Relaxed crystal structures

Ag3Bi4O12 (Im-3), relaxed in r2SCAN+rVV10:
{"group": "Im-3", "cell": {"a": 8.193}, "sites": [["Ag", "6b", 0, 0.5, 0.5], ["Bi", "8c", 0.25, 0.25, 0.25], ["O", "24g", 0, 0.1761, 0.3247]]}

BaBi2O4 (C2/m), relaxed in r2SCAN+rVV10:
{"group": "C2/m", "cell": {"a": 19.614, "b": 4.425, "c": 6.076, "beta": 91.65}, "sites": [["Ba", "4i", 0.232, 0, 0.2672], ["Bi", "4i", 0.0993, 0, 0.8142], ["Bi", "4i", 0.4296, 0, 0.736], ["O", "4i", 0.0843, 0, 0.165], ["O", "4i", 0.2022, 0, 0.8403], ["O", "4i", 0.3367, 0, 0.5785], ["O", "4i", 0.4033, 0, 0.0739]]}
